Relaxed structures from a DFT study of MoOCl2 adsorbed on Mo/Si-terminated tetragonal MoSi2(110)

They can include metastable forms and reference structures, such as a clean host or a free molecule. Learned potentials proposed many of the starting structures, and made any amorphous part.

A slab (Cl2Mo29OSi56, net moment 0.6 μB), relaxed in rev-vdW-DF2 with the first 42 atoms held:
88
Lattice="12.0174 0 0 -6.0044 10.4182 0 0 0 22.5" pbc="T T F"
Si 10.746 0.245 6
Mo 8.155 0.744 6
Si 5.564 1.243 6
Si 3.021 1.733 6
Mo 0.43 2.232 6
Si 9.857 2.732 6
Si 7.314 3.222 6
Mo 4.723 3.721 6
Si 2.132 4.22 6
Si -0.411 4.71 6
Mo -3.002 5.209 6
Si 6.424 5.708 6
Si 3.881 6.198 6
Mo 1.29 6.697 6
Si -1.301 7.197 6
Si -3.844 7.686 6
Mo 5.583 8.186 6
Si 2.992 8.685 6
Si 0.449 9.175 6
Mo -2.142 9.674 6
Si -4.733 10.173 6
Mo 0 0 8.274
Si 9.426 0.499 8.274
Si 6.884 0.989 8.274
Mo 4.293 1.488 8.274
Si 1.702 1.988 8.274
Si -0.841 2.477 8.274
Mo 8.585 2.977 8.274
Si 5.994 3.476 8.274
Si 3.451 3.966 8.274
Mo 0.86 4.465 8.274
Si -1.731 4.964 8.274
Si 7.744 5.454 8.274
Mo 5.153 5.953 8.274
Si 2.562 6.452 8.274
Si 0.019 6.942 8.274
Mo -2.572 7.441 8.274
Si 6.854 7.941 8.274
Si 4.312 8.431 8.274
Mo 1.721 8.93 8.274
Si -0.871 9.429 8.274
Si -3.413 9.919 8.274
Mo 8.155 0.739 10.516
Mo 0.432 2.241 10.52
Mo 4.727 3.728 10.519
Mo 9.013 5.208 10.516
Si 3.907 6.194 10.531
Mo 5.585 8.178 10.516
Mo -2.143 9.672 10.518
Si 10.742 0.247 10.56
Si 5.566 1.244 10.564
Si 3.017 1.729 10.57
Si 9.86 2.731 10.566
Si 7.31 3.22 10.567
Si 2.131 4.209 10.569
Si -0.415 4.704 10.593
Si 6.444 5.705 10.575
Mo 1.277 6.697 10.561
Si -1.309 7.195 10.568
Si -3.851 7.688 10.571
Si 2.998 8.696 10.571
Si 0.448 9.182 10.592
Si -4.731 10.171 10.56
Mo 0.003 0.007 12.7
Mo 4.292 1.492 12.712
Mo 8.576 2.961 12.709
Mo 5.128 5.961 12.736
Si 2.635 6.458 12.683
Mo -2.58 7.436 12.721
Si 9.408 0.53 12.815
Si 6.905 0.993 12.805
Si 1.668 1.983 12.826
Si -0.815 2.454 12.828
Si 5.979 3.479 12.843
Si 3.506 3.933 12.799
Si -1.804 4.945 12.818
Si 7.752 5.451 12.85
Si 6.825 7.957 12.846
Si 4.358 8.462 12.806
Mo 1.729 8.935 12.813
Si -0.923 9.461 12.833
Si -3.409 9.905 12.827
Mo 0.848 4.459 12.852
Si -0.059 7.026 12.875
Mo 1.486 6.449 14.783
O 0.713 4.829 14.914
Cl 3.926 6.266 15.291
Cl 1.461 8.819 15.361

A slab (Cl2Mo29OSi56), relaxed in rev-vdW-DF2 with the first 42 atoms held:
88
Lattice="12.0174 0 0 -6.0044 10.4182 0 0 0 22.5" pbc="T T F"
Si 10.746 0.245 6
Mo 8.155 0.744 6
Si 5.564 1.243 6
Si 3.021 1.733 6
Mo 0.43 2.232 6
Si 9.857 2.732 6
Si 7.314 3.222 6
Mo 4.723 3.721 6
Si 2.132 4.22 6
Si -0.411 4.71 6
Mo -3.002 5.209 6
Si 6.424 5.708 6
Si 3.881 6.198 6
Mo 1.29 6.697 6
Si -1.301 7.197 6
Si -3.844 7.686 6
Mo 5.583 8.186 6
Si 2.992 8.685 6
Si 0.449 9.175 6
Mo -2.142 9.674 6
Si -4.733 10.173 6
Mo 0 0 8.274
Si 9.426 0.499 8.274
Si 6.884 0.989 8.274
Mo 4.293 1.488 8.274
Si 1.702 1.988 8.274
Si -0.841 2.477 8.274
Mo 8.585 2.977 8.274
Si 5.994 3.476 8.274
Si 3.451 3.966 8.274
Mo 0.86 4.465 8.274
Si -1.731 4.964 8.274
Si 7.744 5.454 8.274
Mo 5.153 5.953 8.274
Si 2.562 6.452 8.274
Si 0.019 6.942 8.274
Mo -2.572 7.441 8.274
Si 6.854 7.941 8.274
Si 4.312 8.431 8.274
Mo 1.721 8.93 8.274
Si -0.871 9.429 8.274
Si -3.413 9.919 8.274
Mo 8.152 0.741 10.51
Mo 0.423 2.245 10.511
Mo 4.711 3.729 10.524
Mo -2.978 5.21 10.547
Si 6.38 5.743 10.506
Mo 1.297 6.702 10.514
Mo 5.576 8.176 10.541
Mo -2.139 9.675 10.513
Si 10.749 0.249 10.555
Si 5.557 1.232 10.555
Si 3.005 1.737 10.552
Si 9.867 2.728 10.588
Si 7.31 3.175 10.561
Si 2.126 4.219 10.564
Si -0.407 4.723 10.561
Si 3.873 6.199 10.6
Si -1.295 7.207 10.55
Si -3.863 7.71 10.637
Si 3.002 8.683 10.556
Si 0.443 9.179 10.568
Si -4.742 10.177 10.567
Si 7.558 5.198 12.502
Mo -0.009 0.035 12.718
Mo 4.264 1.475 12.692
Mo 0.842 4.495 12.715
Mo 1.739 8.927 12.699
Si 9.419 0.473 12.784
Si 6.879 0.937 12.808
Si 1.673 2.016 12.823
Si -0.82 2.482 12.841
Mo 8.558 2.902 12.793
Si 5.897 3.349 12.833
Si 3.443 3.964 12.825
Mo 5.185 5.886 12.841
Si 2.543 6.453 12.832
Si 0.052 6.971 12.773
Mo -2.58 7.476 12.784
Si 4.333 8.445 12.815
Si -3.397 9.942 12.791
Si -0.895 9.434 12.851
Si -1.686 4.907 12.974
Si 6.919 8.161 13.225
O -2.325 5.949 14.224
Mo 7.687 6.252 14.511
Cl 8.02 3.677 15.212
Cl 5.363 6.138 15.341

A slab (Cl2Mo29OSi56), relaxed in rev-vdW-DF2 with the first 42 atoms held:
88
Lattice="12.0174 0 0 -6.0044 10.4182 0 0 0 22.5" pbc="T T F"
Si 10.746 0.245 6
Mo 8.155 0.744 6
Si 5.564 1.243 6
Si 3.021 1.733 6
Mo 0.43 2.232 6
Si 9.857 2.732 6
Si 7.314 3.222 6
Mo 4.723 3.721 6
Si 2.132 4.22 6
Si -0.411 4.71 6
Mo -3.002 5.209 6
Si 6.424 5.708 6
Si 3.881 6.198 6
Mo 1.29 6.697 6
Si -1.301 7.197 6
Si -3.844 7.686 6
Mo 5.583 8.186 6
Si 2.992 8.685 6
Si 0.449 9.175 6
Mo -2.142 9.674 6
Si -4.733 10.173 6
Mo 0 0 8.274
Si 9.426 0.499 8.274
Si 6.884 0.989 8.274
Mo 4.293 1.488 8.274
Si 1.702 1.988 8.274
Si -0.841 2.477 8.274
Mo 8.585 2.977 8.274
Si 5.994 3.476 8.274
Si 3.451 3.966 8.274
Mo 0.86 4.465 8.274
Si -1.731 4.964 8.274
Si 7.744 5.454 8.274
Mo 5.153 5.953 8.274
Si 2.562 6.452 8.274
Si 0.019 6.942 8.274
Mo -2.572 7.441 8.274
Si 6.854 7.941 8.274
Si 4.312 8.431 8.274
Mo 1.721 8.93 8.274
Si -0.871 9.429 8.274
Si -3.413 9.919 8.274
Mo 0.428 2.233 10.514
Si 7.333 3.213 10.54
Mo 4.716 3.712 10.528
Mo 9.018 5.197 10.524
Mo 1.292 6.685 10.504
Mo 5.582 8.188 10.517
Mo -2.14 9.688 10.523
Si 10.743 0.247 10.567
Mo 8.152 0.757 10.564
Si 5.571 1.236 10.624
Si 3.018 1.731 10.566
Si 9.862 2.73 10.59
Si 2.127 4.216 10.554
Si -0.414 4.71 10.564
Si 6.427 5.737 10.569
Si 3.874 6.206 10.568
Si -1.295 7.194 10.553
Si -3.839 7.695 10.558
Si 2.994 8.678 10.566
Si 0.452 9.166 10.568
Si -4.726 10.172 10.567
Si 6.05 3.616 12.636
Mo 0.005 0.008 12.707
Mo 0.87 4.45 12.71
Mo -2.557 7.447 12.698
Mo 1.724 8.881 12.72
Si 9.46 0.468 12.849
Mo 4.3 1.478 12.849
Si 1.698 1.957 12.805
Si -0.801 2.486 12.825
Mo 8.575 3.029 12.816
Si 3.412 4.005 12.789
Si -1.734 4.981 12.825
Si 7.8 5.518 12.815
Mo 5.164 5.977 12.76
Si 2.549 6.447 12.819
Si 0.044 6.918 12.811
Si 6.847 7.967 12.821
Si 4.343 8.434 12.83
Si -0.88 9.374 12.8
Si -3.383 9.905 12.839
Si 7.004 0.848 12.991
Mo 6.189 2.449 14.69
O 4.69 1.469 14.883
Cl 5.641 4.939 15.225
Cl 8.503 2.823 15.341

A slab (Cl2Mo29OSi56), relaxed in rev-vdW-DF2 with the first 42 atoms held:
88
Lattice="12.0174 0 0 -6.0044 10.4182 0 0 0 22.5" pbc="T T F"
Si 10.746 0.245 6
Mo 8.155 0.744 6
Si 5.564 1.243 6
Si 3.021 1.733 6
Mo 0.43 2.232 6
Si 9.857 2.732 6
Si 7.314 3.222 6
Mo 4.723 3.721 6
Si 2.132 4.22 6
Si -0.411 4.71 6
Mo -3.002 5.209 6
Si 6.424 5.708 6
Si 3.881 6.198 6
Mo 1.29 6.697 6
Si -1.301 7.197 6
Si -3.844 7.686 6
Mo 5.583 8.186 6
Si 2.992 8.685 6
Si 0.449 9.175 6
Mo -2.142 9.674 6
Si -4.733 10.173 6
Mo 0 0 8.274
Si 9.426 0.499 8.274
Si 6.884 0.989 8.274
Mo 4.293 1.488 8.274
Si 1.702 1.988 8.274
Si -0.841 2.477 8.274
Mo 8.585 2.977 8.274
Si 5.994 3.476 8.274
Si 3.451 3.966 8.274
Mo 0.86 4.465 8.274
Si -1.731 4.964 8.274
Si 7.744 5.454 8.274
Mo 5.153 5.953 8.274
Si 2.562 6.452 8.274
Si 0.019 6.942 8.274
Mo -2.572 7.441 8.274
Si 6.854 7.941 8.274
Si 4.312 8.431 8.274
Mo 1.721 8.93 8.274
Si -0.871 9.429 8.274
Si -3.413 9.919 8.274
Mo 8.153 0.744 10.507
Si 2.107 4.21 10.54
Mo 9.012 5.203 10.525
Si 3.883 6.232 10.542
Mo 1.28 6.686 10.517
Mo 5.58 8.194 10.493
Mo -2.139 9.666 10.511
Si -4.733 10.172 10.549
Si 10.739 0.245 10.559
Si 5.561 1.236 10.577
Mo 0.434 2.247 10.56
Si 9.851 2.732 10.581
Si 7.303 3.212 10.572
Mo 4.73 3.704 10.551
Si -0.417 4.711 10.594
Si 6.435 5.707 10.562
Si -1.303 7.19 10.558
Si -3.848 7.682 10.554
Si 2.995 8.694 10.555
Si 0.439 9.171 10.559
Si 3.026 1.727 10.654
Si 3.431 4.276 12.618
Mo 8.541 2.963 12.722
Mo 5.177 6.044 12.688
Mo -2.573 7.447 12.703
Mo 1.711 8.931 12.694
Mo 6.003 10.412 12.696
Si 9.391 0.486 12.819
Si 6.908 0.963 12.789
Mo 0.897 4.493 12.822
Si -1.77 4.971 12.837
Si 2.532 6.573 12.822
Si 0.02 6.935 12.817
Si 6.844 7.977 12.793
Si 4.336 8.461 12.814
Si -0.882 9.386 12.81
Si -3.428 9.858 12.781
Mo 4.29 1.394 12.862
Si -0.869 2.457 12.851
Si 7.759 5.473 12.854
Si 1.631 1.885 12.959
Si 6.039 3.603 13.011
O 5.073 2.838 14.219
Mo 2.958 3.127 14.587
Cl 3.514 0.883 15.336
Cl 1.033 4.288 15.4

A slab (Cl2Mo29OSi56), relaxed in rev-vdW-DF2 with the first 42 atoms held:
88
Lattice="12.0174 0 0 -6.0044 10.4182 0 0 0 22.5" pbc="T T F"
Si 10.746 0.245 6
Mo 8.155 0.744 6
Si 5.564 1.243 6
Si 3.021 1.733 6
Mo 0.43 2.232 6
Si 9.857 2.732 6
Si 7.314 3.222 6
Mo 4.723 3.721 6
Si 2.132 4.22 6
Si -0.411 4.71 6
Mo -3.002 5.209 6
Si 6.424 5.708 6
Si 3.881 6.198 6
Mo 1.29 6.697 6
Si -1.301 7.197 6
Si -3.844 7.686 6
Mo 5.583 8.186 6
Si 2.992 8.685 6
Si 0.449 9.175 6
Mo -2.142 9.674 6
Si -4.733 10.173 6
Mo 0 0 8.274
Si 9.426 0.499 8.274
Si 6.884 0.989 8.274
Mo 4.293 1.488 8.274
Si 1.702 1.988 8.274
Si -0.841 2.477 8.274
Mo 8.585 2.977 8.274
Si 5.994 3.476 8.274
Si 3.451 3.966 8.274
Mo 0.86 4.465 8.274
Si -1.731 4.964 8.274
Si 7.744 5.454 8.274
Mo 5.153 5.953 8.274
Si 2.562 6.452 8.274
Si 0.019 6.942 8.274
Mo -2.572 7.441 8.274
Si 6.854 7.941 8.274
Si 4.312 8.431 8.274
Mo 1.721 8.93 8.274
Si -0.871 9.429 8.274
Si -3.413 9.919 8.274
Mo 8.153 0.743 10.515
Si 3.044 1.729 10.526
Si 9.841 2.735 10.547
Mo 4.721 3.722 10.513
Mo 9.013 5.21 10.512
Mo 1.288 6.685 10.524
Mo 5.586 8.199 10.527
Mo -2.14 9.673 10.513
Si 10.743 0.242 10.594
Si 5.58 1.239 10.566
Mo 0.425 2.233 10.554
Si 7.302 3.226 10.564
Si 2.135 4.224 10.588
Si -0.413 4.713 10.592
Si 6.424 5.712 10.565
Si 3.879 6.2 10.567
Si -1.299 7.194 10.562
Si -3.846 7.688 10.571
Si 2.992 8.684 10.565
Si 0.447 9.17 10.568
Si -4.732 10.168 10.588
Mo 4.3 1.488 12.696
Si 1.793 1.973 12.713
Mo 8.565 2.982 12.704
Mo 5.157 5.975 12.711
Mo -2.564 7.438 12.711
Mo 1.722 8.907 12.712
Mo -0.011 0.034 12.834
Si 9.346 0.511 12.836
Si 6.912 0.978 12.845
Si -0.915 2.491 12.77
Si 5.958 3.49 12.836
Si 3.518 3.98 12.836
Mo 0.836 4.437 12.831
Si -1.807 4.974 12.829
Si 7.758 5.455 12.829
Si 2.532 6.458 12.836
Si 0.044 6.957 12.804
Si 6.831 7.945 12.837
Si 4.331 8.403 12.809
Si -0.895 9.431 12.831
Si -3.357 9.889 12.831
Mo 0.826 2.161 14.912
Cl 11.708 0.122 15.373
O 2.425 1.852 15.417
Cl 0.516 4.473 15.371
